Relaxed structures from a DFT study of these cases:
- the reaction C3H9Si* + H2 → C3H10Si + H* at a full inhibitor layer of (dimethylamino)trimethylsilane (bound by SiMe3(NMe2) + H* → SiC3H9* + C2H7N; 2.5 per nm²) on amorphous HfO2 with 6.7 OH per nm²
- the reaction C3H9OSi* + H2 → C3H10OSi + H* at a full inhibitor layer of (dimethylamino)trimethylsilane (bound by SiMe3(NMe2) + H* → SiC3H9* + C2H7N; 2.5 per nm²) on amorphous HfO2 with 6.7 OH per nm²
- H2 adsorbed on a full inhibitor layer of (dimethylamino)trimethylsilane (bound by SiMe3(NMe2) + H* → SiC3H9* + C2H7N; 2.5 per nm²) on amorphous HfO2 with 6.7 OH per nm²

They can include metastable forms and reference structures, such as a clean host or a free molecule. Learned potentials proposed many of the starting structures, and made any amorphous part.

A slab (C9H38Hf28O63Si3), relaxed in r2SCAN+rVV10 with the first 49 atoms held:
141
Lattice="11.0452 0 0 -0.3012 10.8186 0 0 0 32.5" pbc="T T F"
H 3.936 6.808 6
O 4.147 7.473 6.655
H 0.503 1.544 7.021
H 2.618 3.776 7.005
O 1.034 0.885 7.479
O 1.971 3.436 7.627
H 6.892 8.544 7.691
O 1.544 9.102 7.869
O 9.528 8.735 8.066
Hf 3.057 7.979 8.209
H 4.377 10.627 8.22
O 2.018 6.307 8.3
O 4.565 9.685 8.312
O 6.901 8.257 8.61
Hf -0.088 9.996 8.559
O 10.165 4.413 8.75
Hf 2.333 1.742 8.914
O 4.261 1.958 8.916
Hf 1.026 4.792 8.981
H 6.879 6.044 8.958
O 9.872 0.572 9.287
O 6.962 5.309 9.578
O 7.571 2.533 9.751
Hf 8.725 8.243 9.782
O 1.72 0.124 9.932
Hf 5.617 9.168 10.042
O 1.548 3.061 10.13
Hf 8.717 4.309 10.109
O 3.958 7.954 10.117
Hf 5.618 2.347 10.356
O 9.403 6.454 10.389
O 10.53 9.066 10.431
O 5.564 0.263 10.567
Hf 8.797 1.012 10.78
O 7.66 9.826 10.836
O 0.983 5.385 10.872
O 5.046 4.194 10.951
O 6.887 7.56 10.973
O 9.74 2.813 11.216
Hf 6.206 5.764 11.69
O 1.466 8.172 11.661
Hf 0.733 10.249 11.7
Hf -0.152 6.857 11.828
Hf 0.517 3.438 11.92
O 7.726 4.499 11.956
O 4.279 2.079 12.061
O 6.846 1.814 12.203
Hf 3.387 7.977 12.179
O 5.192 9.052 12.168
O 9.961 0.182 12.264
O 0.993 1.492 12.348
O 4.172 6.121 12.345
Hf 5.177 0.304 12.644
O 10.288 5.045 12.595
O 2.785 10.194 12.567
Hf 4.037 3.959 12.807
O 9.403 8.101 12.797
Hf 7.38 8.695 12.752
O 2.07 3.997 13.157
O 6.738 6.891 13.467
O 6.709 10.464 13.492
Hf 7.488 3.144 13.584
O 5.806 4.308 13.588
O 0.439 9.913 13.732
O 0.383 6.883 13.922
Hf 10.778 1.07 13.994
O -0.067 3.163 14.207
O 2.996 8.107 14.243
O 8.85 1.739 14.312
O 4.497 0.02 14.556
Hf 10.234 5.161 14.58
O 8.294 4.693 14.827
Hf 10.138 8.609 14.752
Hf 2.249 10.082 14.753
O 6.485 1.884 14.942
O 3.865 2.808 14.883
H 5.76 4.862 14.928
O 7.934 8.763 14.857
O 1.549 1.241 15.075
Hf 1.863 3.346 15.117
O 3.211 5.234 15.134
Hf 7.89 0.149 15.167
Hf 7.44 6.661 15.369
Hf 1.901 6.826 15.384
O 9.61 10.532 15.395
O 9.476 6.842 15.624
O 0.756 5.048 15.817
Hf 4.848 1.446 15.941
O 5.86 5.297 15.854
O 0.986 8.643 15.87
O 3.362 0.001 16.684
O 6.641 0.207 16.843
Hf 4.182 4.85 16.899
O 6.744 7.497 17.015
H 10.376 3.015 17.179
O 2.511 3.485 17.186
O 2.941 6.596 17.214
H 0.128 1.435 17.312
H 2.693 0.168 17.354
O 5.082 2.937 17.465
H 6.104 7.02 17.561
C 10.968 2.371 17.838
H 5.955 3.01 17.867
H 8.356 8.789 17.927
H 7.63 4.088 17.965
H 3.038 7.135 18.002
H 9.1 10.399 18.086
H 8.299 5.641 18.417
Si 6.659 10.549 18.416
Si 1.479 3.202 18.463
O 5.034 5.636 18.55
H 5.045 8.656 18.525
C 8.331 9.727 18.481
H 0.575 5.493 18.617
H 10.335 2.132 18.699
C 7.777 4.764 18.813
H 4.298 10.21 18.906
H 7.828 1.977 19.06
C 5.191 9.598 19.053
H 2.644 1.116 19.229
C 1.062 4.805 19.312
C 7.109 1.264 19.471
H 8.454 4.273 19.517
H 8.599 9.518 19.522
H 6.151 1.768 19.596
C 2.323 2.061 19.676
H 1.958 5.293 19.706
Si 6.205 5.359 19.667
H 7.06 7.672 19.904
H 3.21 2.534 20.101
H 5.288 9.396 20.121
H 0.385 4.628 20.152
H 7.458 0.995 20.473
H 1.65 1.818 20.502
H 5.129 3.258 20.492
C 6.683 6.909 20.585
C 5.552 4.156 20.94
H 5.846 7.327 21.148
H 7.479 6.674 21.298
H 4.758 4.64 21.517
H 6.33 3.844 21.641

A slab (C6H30Hf28O63Si2), relaxed in r2SCAN+rVV10 with the first 49 atoms held:
129
Lattice="11.0452 0 0 -0.3012 10.8186 0 0 0 32.5" pbc="T T F"
H 3.936 6.808 6
O 4.147 7.473 6.655
H 0.503 1.544 7.021
H 2.618 3.776 7.005
O 1.034 0.885 7.479
O 1.971 3.436 7.627
H 6.892 8.544 7.691
O 1.544 9.102 7.869
O 9.528 8.735 8.066
Hf 3.057 7.979 8.209
H 4.377 10.627 8.22
O 2.018 6.307 8.3
O 4.565 9.685 8.312
O 6.901 8.257 8.61
Hf -0.088 9.996 8.559
O 10.165 4.413 8.75
Hf 2.333 1.742 8.914
O 4.261 1.958 8.916
Hf 1.026 4.792 8.981
H 6.879 6.044 8.958
O 9.872 0.572 9.287
O 6.962 5.309 9.578
O 7.571 2.533 9.751
Hf 8.725 8.243 9.782
O 1.72 0.124 9.932
Hf 5.617 9.168 10.042
O 1.548 3.061 10.13
Hf 8.717 4.309 10.109
O 3.958 7.954 10.117
Hf 5.618 2.347 10.356
O 9.403 6.454 10.389
O 10.53 9.066 10.431
O 5.564 0.263 10.567
Hf 8.797 1.012 10.78
O 7.66 9.826 10.836
O 0.983 5.385 10.872
O 5.046 4.194 10.951
O 6.887 7.56 10.973
O 9.74 2.813 11.216
Hf 6.206 5.764 11.69
O 1.466 8.172 11.661
Hf 0.733 10.249 11.7
Hf -0.152 6.857 11.828
Hf 0.517 3.438 11.92
O 7.726 4.499 11.956
O 4.279 2.079 12.061
O 6.846 1.814 12.203
Hf 3.387 7.977 12.179
O 5.192 9.052 12.168
O 9.967 0.185 12.261
O 4.169 6.122 12.346
O 0.997 1.493 12.352
Hf 5.181 0.305 12.645
O 10.281 5.042 12.587
O 2.785 10.198 12.57
Hf 4.033 3.957 12.804
O 9.399 8.109 12.813
Hf 7.372 8.671 12.765
O 2.066 4.006 13.153
O 6.747 6.874 13.469
O 6.718 10.453 13.498
Hf 7.481 3.15 13.582
O 5.802 4.311 13.588
O 0.44 9.916 13.732
O 0.399 6.874 13.899
Hf 10.774 1.069 13.991
O -0.066 3.159 14.201
O 3 8.114 14.243
O 8.846 1.745 14.316
O 4.498 0.022 14.558
Hf 10.243 5.154 14.57
O 8.296 4.703 14.839
Hf 10.142 8.617 14.757
Hf 2.251 10.089 14.751
O 6.483 1.875 14.931
O 3.859 2.806 14.852
H 5.714 4.96 14.892
O 7.9 8.736 14.912
O 1.544 1.237 15.081
Hf 1.862 3.347 15.111
O 3.195 5.236 15.129
Hf 7.875 0.158 15.171
Hf 7.495 6.646 15.411
Hf 1.894 6.826 15.36
O 9.593 10.528 15.386
O 9.53 6.839 15.601
O 0.754 5.038 15.814
O 5.813 5.399 15.814
Hf 4.841 1.464 15.934
O 0.984 8.647 15.862
O 3.369 0.015 16.696
O 6.593 0.195 16.838
Hf 4.181 4.878 16.889
O 2.53 3.489 17.167
O 2.934 6.639 17.191
H 10.487 2.835 17.284
O 7.11 7.161 17.273
H 2.694 0.201 17.355
O 5.122 2.987 17.4
H 0.305 1.302 17.461
H 6.523 6.627 17.825
H 5.913 3.081 17.938
C 0.066 2.244 17.963
H 2.929 7.22 17.953
H 5.132 8.509 18
H 8.389 8.904 17.963
H 9.007 10.563 18.186
Si 6.535 10.478 18.402
Si 1.584 3.194 18.504
C 8.273 9.828 18.531
H 0.546 5.432 18.589
O 4.954 5.514 18.615
H 10.497 2.011 18.838
C 5.227 9.215 18.827
H 4.261 9.695 18.998
H 4.794 6.289 19.156
H 2.96 1.253 19.29
H 7.378 1.913 19.317
C 1.079 4.798 19.301
C 6.667 1.118 19.564
H 5.66 1.54 19.569
H 8.509 9.601 19.575
C 2.597 2.195 19.712
H 1.95 5.349 19.667
H 5.511 8.665 19.73
H 3.474 2.769 20.022
H 0.423 4.614 20.155
H 6.889 0.801 20.587
H 2.019 1.955 20.608
